Relaxed structures from a DFT study of Al on Pd's site paired with one Pd vacancy in Pd2Al3 (P-3m1)

They can include metastable forms and reference structures, such as a clean host or a free molecule. Learned potentials proposed many of the starting structures, and made any amorphous part.

A periodic cell (Al82Pd52), relaxed in r2SCAN:
134
Lattice="12.6537 0 0 -6.3269 10.9584 0 0 0 15.4867" pbc="T T T"
Al 6.269 3.683 0.051
Al 4.215 7.241 0.054
Al 0.109 2.498 0.696
Pd 4.229 2.432 0.803
Pd 8.445 2.439 0.81
Pd -2.109 6.086 0.808
Pd 2.11 6.101 0.803
Pd 6.326 6.088 0.799
Pd -4.22 9.742 0.808
Pd 0.009 9.746 0.807
Pd 4.225 9.747 0.81
Al 6.336 1.208 1.827
Al 10.486 1.184 1.841
Al 4.219 4.872 1.761
Al 8.436 4.872 1.83
Al -2.1 8.529 1.828
Al 2.104 8.537 1.828
Al 6.329 8.523 1.83
Al 2.235 1.145 1.865
Al -0.001 5.018 1.865
Al 0.012 2.443 3.34
Al 4.244 2.466 3.336
Al 8.422 2.45 3.337
Al -2.135 6.099 3.347
Al 2.148 6.096 3.336
Al 6.314 6.082 3.33
Al -4.221 9.713 3.347
Al 0.002 9.742 3.338
Al 4.224 9.722 3.337
Pd 2.104 1.224 4.344
Pd 10.562 1.228 4.332
Pd 0.002 4.863 4.344
Pd 4.219 4.872 4.34
Pd 6.33 1.221 4.353
Pd 8.432 4.873 4.354
Pd -2.108 8.524 4.351
Pd 2.113 8.525 4.353
Pd 6.326 8.52 4.354
Al 4.217 0.003 5.157
Al 8.442 0.004 5.154
Al -2.111 3.657 5.175
Al 2.118 3.658 5.171
Al 6.325 3.656 5.167
Al 0.001 7.305 5.157
Al 4.219 7.303 5.167
Al 8.434 7.305 5.173
Al -6.324 10.955 5.175
Pd 0.003 2.437 5.978
Pd 4.217 2.433 5.974
Pd 8.442 2.434 5.971
Pd -2.107 6.088 5.977
Pd 2.106 6.089 5.973
Pd 6.327 6.089 5.98
Pd -4.217 9.743 5.977
Pd 0 9.742 5.974
Pd 4.22 9.748 5.971
Al 2.113 1.216 6.991
Al 6.327 1.216 6.99
Al 10.545 1.219 6.986
Al 0 4.876 6.991
Al 4.216 4.87 6.993
Al 8.433 4.872 6.997
Al -2.107 8.525 6.994
Al 2.107 8.526 6.99
Al 6.326 8.521 6.996
Al 0 2.436 8.488
Al 4.217 2.435 8.5
Al 8.435 2.434 8.497
Al -2.114 6.091 8.504
Al 2.108 6.089 8.5
Al 6.318 6.084 8.508
Al -4.218 9.736 8.504
Al -0.006 9.738 8.498
Al 4.216 9.741 8.496
Pd 2.113 1.215 9.513
Pd 6.323 1.219 9.515
Pd 10.542 1.217 9.507
Pd -0.001 4.876 9.513
Pd 4.211 4.867 9.526
Pd 8.425 4.872 9.523
Pd -2.116 8.52 9.522
Pd 2.107 8.521 9.515
Pd 6.322 8.515 9.523
Al 4.216 0.003 10.323
Al 8.437 0.002 10.31
Al 6.32 3.648 10.321
Al 2.109 3.654 10.309
Al 10.54 3.653 10.323
Al 0 7.304 10.322
Al 4.21 7.303 10.32
Al 8.42 7.297 10.346
Al 6.324 10.955 10.323
Pd 0.001 2.437 11.097
Pd 8.436 2.433 11.141
Pd -2.11 6.088 11.146
Pd -4.22 9.741 11.147
Pd -0.002 9.74 11.136
Pd 4.216 9.743 11.141
Pd 4.215 2.437 11.154
Pd 2.108 6.086 11.153
Pd 6.293 6.069 11.166
Al 6.346 1.199 12.142
Al 2.101 8.55 12.142
Al 2.107 1.2 12.156
Al 10.532 1.211 12.153
Al 4.164 4.841 12.248
Al -0.016 4.879 12.156
Al 8.439 4.87 12.15
Al -2.104 8.526 12.154
Al 6.327 8.528 12.15
Al -0.008 2.432 13.543
Al 4.248 2.365 13.65
Al 2.064 6.15 13.649
Al 8.433 2.431 13.66
Al -2.107 6.094 13.668
Al 6.309 6.079 13.668
Al -4.213 9.741 13.668
Al 0.009 9.747 13.664
Al 4.211 9.741 13.66
Pd 6.332 1.244 14.667
Pd 2.04 1.323 14.741
Pd 10.628 1.266 14.726
Pd 0.057 4.759 14.741
Pd 8.382 4.872 14.664
Pd -2.105 8.526 14.675
Pd 2.134 8.515 14.668
Pd 6.301 8.477 14.665
Al 2.49 3.874 15.16
Al 10.473 3.707 15.373
Al 6.337 10.87 15.373
Al 8.444 0.006 15.465
Al -4.213 7.309 15.483
Al -0.002 7.309 15.473
Al -2.108 10.957 15.473

A periodic cell (Al82Pd52), relaxed in r2SCAN:
134
Lattice="12.6537 0 0 -6.3269 10.9584 0 0 0 15.4867" pbc="T T T"
Al 6.314 3.645 0.028
Al -4.217 7.322 0.029
Al 4.21 7.312 0.018
Al 0.015 2.428 0.74
Pd 4.192 2.431 0.844
Pd 8.436 2.438 0.812
Pd -2.11 6.088 0.812
Pd 2.104 6.085 0.812
Pd 6.325 6.09 0.815
Pd -0.006 9.745 0.81
Pd 4.219 9.748 0.812
Pd -4.226 9.767 0.844
Al 6.336 1.209 1.829
Al 4.222 4.887 1.83
Al 8.43 4.875 1.835
Al -2.096 8.521 1.829
Al 2.101 8.529 1.827
Al 6.315 8.512 1.83
Al 10.439 1.171 1.86
Al -0.012 4.987 1.86
Al 2.172 1.182 1.976
Al 8.416 2.441 3.349
Al -2.123 6.104 3.349
Al 2.132 6.099 3.344
Al 6.32 6.093 3.345
Al 0.003 9.74 3.338
Al 4.221 9.716 3.344
Al 0.051 2.406 3.364
Al 4.268 2.465 3.356
Al -4.218 9.684 3.356
Pd 10.593 1.21 4.338
Pd 0.031 4.833 4.338
Pd 2.111 8.523 4.349
Pd 6.308 1.206 4.352
Pd 4.2 4.855 4.354
Pd 8.439 4.87 4.355
Pd -2.108 8.547 4.353
Pd 6.332 8.547 4.354
Al 8.445 0.005 5.148
Al 0.001 7.297 5.148
Al 0.06 0.025 5.227
Al 4.156 0.037 5.189
Al 2.118 3.59 5.226
Al -2.109 3.654 5.164
Al 6.336 3.656 5.175
Al 4.223 7.304 5.164
Al 8.438 7.298 5.175
Pd 0.002 2.435 5.97
Pd 4.219 2.431 5.958
Pd 8.445 2.429 5.967
Pd -2.098 6.084 5.967
Pd 2.108 6.085 5.972
Pd 6.326 6.089 5.973
Pd -4.213 9.744 5.958
Pd 0 9.741 5.97
Pd 4.221 9.744 5.972
Al 2.115 1.215 6.91
Al 6.335 1.212 6.99
Al 10.539 1.217 6.989
Al -0.001 4.877 6.989
Al 4.221 4.874 6.993
Al 8.442 4.868 6.99
Al -2.1 8.52 6.99
Al 2.107 8.525 6.987
Al 6.326 8.52 6.993
Al 0.015 2.428 8.482
Al 4.205 2.426 8.488
Al 8.438 2.434 8.498
Al -2.106 6.088 8.498
Al 2.108 6.087 8.494
Al 6.329 6.088 8.495
Al 0 9.742 8.493
Al 4.219 9.743 8.495
Al -4.215 9.758 8.488
Pd 2.112 1.217 9.496
Pd 6.326 1.22 9.514
Pd 10.543 1.217 9.511
Pd 0.001 4.873 9.511
Pd 4.215 4.868 9.512
Pd 8.439 4.869 9.51
Pd -2.111 8.525 9.514
Pd 2.11 8.523 9.514
Pd 6.329 8.528 9.512
Al 0.003 0.001 10.313
Al 4.214 0.003 10.307
Al 8.435 0.001 10.313
Al -2.11 3.654 10.32
Al 2.111 3.651 10.313
Al 6.326 3.651 10.321
Al -4.216 7.309 10.322
Al 0 7.308 10.313
Al 4.217 7.307 10.32
Pd -0.001 2.437 11.103
Pd 4.215 2.433 11.143
Pd 8.438 2.433 11.145
Pd -2.105 6.089 11.145
Pd 2.105 6.088 11.142
Pd 6.327 6.089 11.121
Pd -4.217 9.746 11.144
Pd -0.001 9.742 11.137
Pd 4.217 9.745 11.142
Al 6.322 1.214 12.15
Al 4.218 4.868 12.144
Al 8.435 4.872 12.146
Al -2.108 8.531 12.15
Al 2.101 8.529 12.145
Al 6.33 8.526 12.144
Al 2.117 1.214 12.16
Al 10.535 1.213 12.157
Al 0 4.883 12.157
Al -0.005 2.439 13.555
Al 6.328 6.088 13.637
Al 4.226 2.428 13.666
Al 8.414 2.436 13.662
Al -2.12 6.107 13.662
Al 2.111 6.108 13.658
Al -4.206 9.739 13.667
Al -0.005 9.745 13.659
Al 4.203 9.731 13.658
Pd 6.316 1.221 14.68
Pd 10.618 1.263 14.731
Pd -0.003 4.787 14.732
Pd 4.251 4.889 14.664
Pd 8.398 4.893 14.669
Pd -2.116 8.533 14.68
Pd 2.105 8.527 14.669
Pd 6.329 8.487 14.664
Pd 2.027 1.266 14.752
Al 2.199 3.71 15.351
Al 10.457 3.704 15.376
Al 6.324 10.853 15.35
Al 4.202 0.01 15.476
Al 8.435 0.002 15.475
Al -0.001 7.306 15.475

A periodic cell (Al82Pd52), relaxed in r2SCAN:
134
Lattice="12.6537 0 0 -6.3269 10.9584 0 0 0 15.4867" pbc="T T T"
Al 6.327 3.649 0.015
Al -4.214 7.308 0.015
Al 4.214 7.308 0.015
Al 0 2.436 0.767
Pd 4.216 2.435 0.816
Pd 8.437 2.435 0.816
Pd -2.108 6.087 0.816
Pd 2.107 6.087 0.816
Pd 6.326 6.088 0.814
Pd -4.219 9.743 0.816
Pd 0 9.741 0.816
Pd 4.218 9.743 0.816
Al 6.327 1.21 1.83
Al 4.223 4.874 1.834
Al 8.431 4.874 1.834
Al -2.102 8.528 1.83
Al 2.101 8.528 1.83
Al 6.327 8.518 1.834
Al 2.216 1.156 1.874
Al 10.437 1.156 1.874
Al 0 4.995 1.874
Al 4.247 2.453 3.348
Al 8.406 2.453 3.348
Al -2.139 6.105 3.348
Al 2.138 6.105 3.348
Al 6.326 6.088 3.342
Al -4.219 9.707 3.348
Al 0 9.741 3.341
Al 4.218 9.707 3.348
Al -0.001 2.436 3.471
Pd 2.101 1.222 4.359
Pd 6.326 1.221 4.361
Pd 10.551 1.222 4.36
Pd -0.001 4.862 4.359
Pd 4.219 4.872 4.357
Pd 8.434 4.872 4.357
Pd -2.112 8.522 4.361
Pd 2.111 8.522 4.361
Pd 6.326 8.522 4.357
Al -0.001 0.061 5.145
Al -2.056 3.623 5.146
Al 2.055 3.623 5.146
Al 4.218 0 5.167
Al 8.434 0 5.167
Al 6.326 3.65 5.189
Al -4.216 7.308 5.189
Al 0 7.307 5.167
Al 4.215 7.308 5.189
Pd 4.187 2.444 5.978
Pd 8.466 2.444 5.978
Pd -2.101 6.058 5.978
Pd 2.1 6.058 5.978
Pd 6.326 6.088 5.981
Pd -0.001 9.741 5.974
Pd -4.241 9.764 5.978
Pd 4.24 9.764 5.978
Al 2.109 1.218 6.979
Al 6.326 1.224 6.988
Al 10.544 1.218 6.979
Al 0 4.871 6.979
Al 4.217 4.87 6.994
Al 8.436 4.87 6.994
Al -2.115 8.52 6.988
Al 2.114 8.52 6.988
Al 6.326 8.524 6.994
Al 0 2.436 8.421
Al 4.226 2.436 8.5
Al 8.427 2.436 8.5
Al -2.114 6.096 8.5
Al 2.113 6.095 8.5
Al 6.326 6.088 8.497
Al -4.214 9.734 8.5
Al 0 9.741 8.493
Al 4.214 9.734 8.5
Pd 2.1 1.223 9.493
Pd 6.327 1.218 9.516
Pd 10.553 1.223 9.493
Pd 0 4.861 9.493
Pd 4.213 4.868 9.516
Pd 8.44 4.868 9.516
Pd -2.109 8.524 9.516
Pd 2.109 8.524 9.516
Pd 6.327 8.529 9.516
Al 0 0.002 10.329
Al 4.211 0.004 10.305
Al 8.442 0.004 10.306
Al -2.108 3.653 10.328
Al 2.107 3.653 10.328
Al 6.327 3.652 10.321
Al -4.217 7.307 10.321
Al 0 7.298 10.306
Al 4.217 7.307 10.321
Pd 0 2.436 11.101
Pd 4.21 2.43 11.142
Pd 8.443 2.43 11.142
Pd -2.101 6.085 11.142
Pd 2.1 6.084 11.142
Pd 6.327 6.088 11.124
Pd 0 9.741 11.132
Pd -4.217 9.751 11.142
Pd 4.217 9.751 11.142
Al 6.327 1.208 12.145
Al 4.217 4.87 12.144
Al 8.436 4.87 12.144
Al -2.101 8.529 12.145
Al 2.1 8.529 12.145
Al 6.327 8.525 12.144
Al 2.115 1.214 12.158
Al 10.538 1.214 12.158
Al 0 4.878 12.158
Al 0 2.436 13.566
Al 6.327 6.088 13.636
Al 4.229 2.43 13.659
Al 8.424 2.43 13.659
Al -2.11 6.101 13.659
Al 2.11 6.101 13.659
Al -4.208 9.734 13.659
Al 0 9.741 13.657
Al 4.207 9.734 13.659
Pd 6.327 1.216 14.671
Pd 2.031 1.263 14.743
Pd 10.622 1.262 14.743
Pd 0 4.782 14.743
Pd 4.251 4.89 14.663
Pd 8.402 4.89 14.663
Pd -2.108 8.524 14.671
Pd 2.107 8.525 14.671
Pd 6.327 8.485 14.663
Al 2.2 3.706 15.376
Al 10.453 3.706 15.375
Al 6.326 10.853 15.376
Al 4.216 0.002 15.467
Al 8.437 0.001 15.468
Al 0 7.304 15.467

A periodic cell (Al82Pd52), relaxed in r2SCAN:
134
Lattice="12.6537 0 0 -6.3269 10.9584 0 0 0 15.4867" pbc="T T T"
Al 6.326 3.65 0.012
Al -4.216 7.308 0.012
Al 4.214 7.309 0.012
Al -0.001 2.436 0.664
Pd 4.212 2.434 0.81
Pd 8.44 2.434 0.81
Pd -2.106 6.086 0.81
Pd 2.104 6.087 0.81
Pd 6.326 6.089 0.817
Pd -4.219 9.747 0.81
Pd -0.001 9.742 0.806
Pd 4.217 9.747 0.81
Al 6.326 1.208 1.826
Al 4.221 4.874 1.831
Al 8.431 4.874 1.831
Al -2.1 8.53 1.826
Al 2.098 8.53 1.826
Al 6.326 8.519 1.831
Al 2.201 1.165 1.852
Al 10.45 1.164 1.852
Al -0.001 4.979 1.852
Al -0.001 2.436 3.34
Al 4.236 2.451 3.344
Al 8.416 2.451 3.343
Al -2.132 6.097 3.343
Al 2.13 6.098 3.343
Al 6.326 6.089 3.341
Al -4.223 9.718 3.344
Al -0.001 9.742 3.336
Al 4.221 9.718 3.343
Pd 2.097 1.225 4.339
Pd 10.555 1.224 4.339
Pd -0.001 4.859 4.339
Pd 6.326 1.219 4.353
Pd 4.218 4.872 4.355
Pd 8.433 4.872 4.355
Pd -2.11 8.524 4.353
Pd 2.108 8.524 4.353
Pd 6.326 8.522 4.355
Al -0.001 0.001 5.187
Al 4.213 0.003 5.16
Al 8.439 0.003 5.16
Al -2.11 3.653 5.187
Al 2.107 3.653 5.187
Al 6.326 3.654 5.18
Al -4.219 7.306 5.18
Al -0.001 7.302 5.16
Al 4.217 7.306 5.18
Pd -0.001 2.436 6
Pd 4.21 2.432 5.975
Pd 8.441 2.432 5.975
Pd -2.103 6.085 5.975
Pd 2.101 6.085 5.975
Pd 6.326 6.089 5.979
Pd -4.219 9.749 5.975
Pd -0.001 9.742 5.975
Pd 4.217 9.749 5.975
Al 2.092 1.228 7.003
Al 6.326 1.215 6.991
Al 10.559 1.227 7.003
Al -0.001 4.853 7.003
Al 4.214 4.869 6.997
Al 8.438 4.869 6.997
Al -2.107 8.526 6.991
Al 2.104 8.526 6.991
Al 6.326 8.527 6.997
Al 4.218 2.437 8.5
Al 8.432 2.437 8.5
Al -2.113 6.09 8.5
Al 2.11 6.09 8.5
Al 6.325 6.089 8.499
Al -4.219 9.739 8.5
Al -0.001 9.742 8.497
Al 4.217 9.739 8.5
Al -0.001 2.436 8.588
Pd 2.109 1.218 9.531
Pd 6.325 1.223 9.519
Pd 10.542 1.218 9.531
Pd -0.002 4.873 9.53
Pd 4.21 4.867 9.517
Pd 8.441 4.867 9.516
Pd -2.115 8.521 9.518
Pd 2.112 8.521 9.518
Pd 6.326 8.532 9.516
Al -0.001 0.083 10.309
Al -2.039 3.613 10.309
Al 2.036 3.613 10.309
Al 6.325 3.649 10.331
Al -4.215 7.309 10.331
Al -0.001 7.313 10.317
Al 4.213 7.309 10.331
Al -2.105 10.956 10.317
Al 2.102 10.956 10.317
Pd 4.188 2.443 11.144
Pd 8.462 2.444 11.144
Pd -2.103 6.061 11.143
Pd 2.1 6.061 11.144
Pd 6.326 6.089 11.123
Pd -0.001 9.742 11.134
Pd -4.24 9.762 11.143
Pd 4.237 9.761 11.144
Al 6.325 1.221 12.141
Al 4.219 4.872 12.141
Al 8.432 4.873 12.141
Al -2.112 8.523 12.141
Al 2.11 8.523 12.141
Al 6.326 8.521 12.141
Al 2.147 1.196 12.154
Al 10.504 1.195 12.153
Al -0.001 4.917 12.153
Al -0.001 2.436 13.384
Al 6.326 6.089 13.634
Al 4.245 2.436 13.659
Al 8.406 2.435 13.659
Al -2.124 6.114 13.659
Al 2.122 6.115 13.659
Al -4.204 9.717 13.659
Al -0.001 9.742 13.652
Al 4.202 9.717 13.659
Pd 6.326 1.216 14.673
Pd 2.016 1.272 14.715
Pd 10.635 1.271 14.714
Pd -0.001 4.767 14.714
Pd 4.252 4.891 14.661
Pd 8.4 4.891 14.661
Pd -2.107 8.526 14.673
Pd 2.105 8.526 14.672
Pd 6.326 8.484 14.661
Al 2.207 3.711 15.374
Al 10.445 3.711 15.373
Al 6.326 10.845 15.374
Al 4.206 0.007 15.458
Al 8.445 0.007 15.458
Al -0.001 7.294 15.458

A periodic cell (Al82Pd52), relaxed in r2SCAN:
134
Lattice="12.6537 0 0 -6.3269 10.9584 0 0 0 15.4867" pbc="T T T"
Al 6.325 3.646 0.017
Al 4.213 7.306 0.023
Al -0.026 2.458 0.719
Pd 4.218 2.434 0.811
Pd 8.465 2.458 0.819
Pd 2.077 6.097 0.816
Pd 6.352 6.099 0.817
Pd -4.213 9.717 0.817
Pd -0.001 9.714 0.814
Pd 4.22 9.744 0.816
Al 6.337 1.206 1.823
Al 4.221 4.884 1.824
Al 8.42 4.874 1.82
Al -0.05 5.011 1.839
Al -2.096 8.522 1.814
Al 2.104 8.526 1.829
Al 6.327 8.519 1.83
Al 2.21 1.154 1.856
Al 10.446 1.153 1.867
Al 8.412 2.444 3.346
Al 4.242 2.452 3.34
Al -2.14 6.104 3.29
Al 2.134 6.094 3.341
Al 6.314 6.091 3.34
Al -4.224 9.719 3.345
Al 0.006 9.749 3.337
Al 4.221 9.711 3.347
Al 0.004 2.431 3.353
Pd 2.1 1.225 4.341
Pd 10.554 1.226 4.347
Pd -0.012 4.865 4.321
Pd 8.444 4.88 4.335
Pd -2.108 8.513 4.336
Pd 6.327 1.219 4.354
Pd 4.217 4.87 4.353
Pd 2.106 8.521 4.354
Pd 6.33 8.521 4.355
Al -2.111 10.955 5.15
Al 8.439 0.001 5.156
Al 2.106 3.659 5.169
Al 6.332 3.658 5.166
Al 10.54 3.658 5.189
Al -4.217 7.306 5.187
Al -0.002 7.302 5.17
Al 4.218 7.306 5.171
Al 6.326 10.954 5.175
Pd 0 2.439 5.979
Pd 4.215 2.433 5.969
Pd 8.439 2.438 5.972
Pd -2.106 6.088 5.969
Pd 2.1 6.085 5.97
Pd 6.331 6.087 5.973
Pd -4.214 9.745 5.971
Pd -0.003 9.74 5.971
Pd 4.217 9.745 5.977
Al 2.114 1.22 6.989
Al 6.325 1.217 6.99
Al 10.543 1.218 6.993
Al -0.002 4.874 6.988
Al 4.216 4.867 6.99
Al 8.44 4.871 6.99
Al -2.106 8.524 6.989
Al 2.106 8.525 6.992
Al 6.327 8.527 6.993
Al 0.001 2.44 8.491
Al 4.218 2.435 8.497
Al 8.437 2.437 8.499
Al -2.107 6.09 8.503
Al 2.106 6.088 8.498
Al 6.329 6.089 8.494
Al -4.214 9.742 8.498
Al -0.001 9.741 8.497
Al 4.218 9.743 8.501
Pd 2.114 1.217 9.512
Pd 6.328 1.22 9.516
Pd 10.543 1.218 9.514
Pd 0.002 4.875 9.513
Pd 4.216 4.87 9.512
Pd 8.438 4.87 9.514
Pd -2.109 8.525 9.517
Pd 2.111 8.524 9.517
Pd 6.328 8.528 9.514
Al 0.001 -0.001 10.324
Al 4.22 0.001 10.32
Al 8.437 0.002 10.319
Al -2.109 3.659 10.329
Al 2.112 3.655 10.323
Al 6.329 3.653 10.326
Al -4.212 7.306 10.333
Al -0.002 7.305 10.324
Al 4.217 7.308 10.328
Pd 0.001 2.438 11.104
Pd 4.218 2.434 11.147
Pd 8.442 2.435 11.146
Pd 2.103 6.088 11.146
Pd 6.329 6.09 11.121
Pd -4.215 9.745 11.145
Pd 0.001 9.74 11.139
Pd 4.218 9.748 11.148
Pd -2.104 6.089 11.159
Al 6.332 1.214 12.149
Al 4.218 4.871 12.143
Al 6.329 8.525 12.149
Al 2.121 1.213 12.159
Al 10.537 1.215 12.166
Al -0.011 4.892 12.168
Al 8.448 4.878 12.152
Al -2.101 8.514 12.158
Al 2.104 8.527 12.153
Al 0.003 2.435 13.552
Al 6.324 6.089 13.635
Al 4.236 2.431 13.661
Al 8.431 2.434 13.666
Al -2.11 6.102 13.736
Al 2.12 6.104 13.662
Al -4.205 9.734 13.661
Al 0.004 9.747 13.66
Al 4.209 9.734 13.666
Pd 6.336 1.216 14.679
Pd 2.033 1.26 14.74
Pd 10.632 1.283 14.747
Pd 4.254 4.895 14.668
Pd 8.397 4.89 14.673
Pd -2.107 8.523 14.688
Pd 2.107 8.524 14.675
Pd 6.335 8.48 14.666
Pd -0.004 4.787 14.751
Al 2.208 3.708 15.377
Al -2.197 3.807 15.404
Al -0.059 7.269 15.428
Al 6.331 10.849 15.371
Al 4.22 0.005 15.471
Al 8.441 0.006 15.478
Al -4.144 7.268 15.471

A periodic cell (Al82Pd52), relaxed in r2SCAN:
134
Lattice="12.6537 0 0 -6.3269 10.9584 0 0 0 15.4867" pbc="T T T"
Al 4.181 0.022 0.027
Al 6.327 3.651 0.013
Al -4.216 7.307 0.013
Al 4.218 7.306 0.004
Pd 4.218 2.423 0.794
Pd 8.438 2.43 0.808
Al -0.044 2.461 0.759
Pd -2.103 6.089 0.808
Pd 2.11 6.069 0.809
Pd 6.324 6.09 0.812
Pd -4.207 9.748 0.794
Pd 0.008 9.737 0.809
Pd 4.236 9.75 0.809
Al 2.151 1.194 1.736
Al 6.332 1.208 1.827
Al 4.223 4.869 1.827
Al 8.431 4.874 1.829
Al -2.098 8.524 1.827
Al 2.113 8.521 1.822
Al 6.331 8.52 1.827
Al 10.419 1.155 1.874
Al -0.008 5.011 1.874
Al 4.216 2.437 3.326
Al 8.411 2.455 3.348
Al -2.138 6.101 3.348
Al 2.136 6.098 3.341
Al 6.322 6.091 3.339
Al -4.22 9.742 3.326
Al 0.005 9.738 3.332
Al 4.223 9.713 3.341
Al -0.015 2.444 3.376
Pd 2.091 1.228 4.308
Pd 6.322 1.217 4.351
Pd 10.546 1.222 4.353
Pd -0.004 4.868 4.353
Pd 4.215 4.868 4.351
Pd 8.43 4.874 4.353
Pd -2.111 8.528 4.351
Pd 2.11 8.523 4.353
Pd 6.327 8.527 4.351
Al 4.207 0.006 5.144
Al 0.001 0.001 5.172
Al 8.433 0.002 5.16
Al 2.109 3.652 5.172
Al 6.322 3.654 5.17
Al 10.535 3.659 5.187
Al -4.221 7.309 5.17
Al -0.002 7.308 5.16
Al 4.219 7.305 5.173
Pd -0.005 2.438 5.989
Pd 4.211 2.433 5.968
Pd 8.432 2.435 5.979
Pd -2.11 6.091 5.979
Pd 2.103 6.088 5.976
Pd 6.325 6.089 5.977
Pd -4.219 9.748 5.967
Pd -0.003 9.743 5.974
Pd 4.215 9.746 5.976
Al 2.107 1.219 6.981
Al 6.321 1.216 6.992
Al 10.541 1.217 6.997
Al -0.001 4.874 6.997
Al 4.214 4.868 6.992
Al 8.434 4.872 6.996
Al -2.11 8.529 6.992
Al 2.105 8.525 6.992
Al 6.327 8.528 6.992
Al 0 2.435 8.498
Al 4.213 2.433 8.498
Al 8.434 2.438 8.503
Al -2.112 6.089 8.503
Al 2.108 6.089 8.501
Al 6.327 6.088 8.497
Al -4.219 9.746 8.498
Al 0 9.741 8.497
Al 4.217 9.742 8.501
Pd 2.112 1.216 9.515
Pd 6.324 1.222 9.518
Pd 10.543 1.218 9.518
Pd -0.001 4.873 9.518
Pd 4.215 4.866 9.515
Pd 8.436 4.87 9.519
Pd -2.114 8.524 9.518
Pd 2.11 8.523 9.517
Pd 6.329 8.528 9.515
Al 0.001 0 10.311
Al 4.218 0 10.303
Al 8.436 -0.001 10.324
Al 6.321 3.649 10.334
Al -2.106 3.652 10.33
Al 2.11 3.652 10.311
Al -4.217 7.313 10.333
Al 0.001 7.307 10.323
Al 4.214 7.308 10.331
Pd 0.006 2.433 11.119
Pd 8.44 2.435 11.146
Pd -2.106 6.085 11.146
Pd 2.103 6.082 11.147
Pd 6.326 6.089 11.124
Pd -0.003 9.743 11.136
Pd 4.221 9.75 11.147
Pd 4.206 2.426 11.157
Pd -4.216 9.756 11.156
Al 6.34 1.208 12.146
Al 4.221 4.881 12.145
Al -2.094 8.518 12.146
Al 6.319 8.516 12.145
Al 2.122 1.21 12.207
Al 10.532 1.219 12.166
Al -0.008 4.881 12.166
Al 8.431 4.874 12.151
Al 2.108 8.524 12.15
Al 0.046 2.409 13.576
Al 6.313 6.097 13.648
Al 4.26 2.444 13.66
Al 8.423 2.426 13.665
Al -2.107 6.105 13.665
Al 2.112 6.09 13.666
Al -4.204 9.701 13.66
Al 0.007 9.737 13.659
Al 4.218 9.738 13.666
Pd 6.315 1.206 14.67
Pd 10.674 1.26 14.744
Pd 0.028 4.737 14.744
Pd 4.221 4.868 14.666
Pd 8.396 4.894 14.665
Pd -2.105 8.54 14.67
Pd 2.112 8.522 14.669
Pd 6.332 8.523 14.666
Al 2.192 3.572 15.395
Al 10.44 3.714 15.36
Al -6.215 10.928 15.394
Al 8.45 0.001 15.461
Al 0.006 7.293 15.461
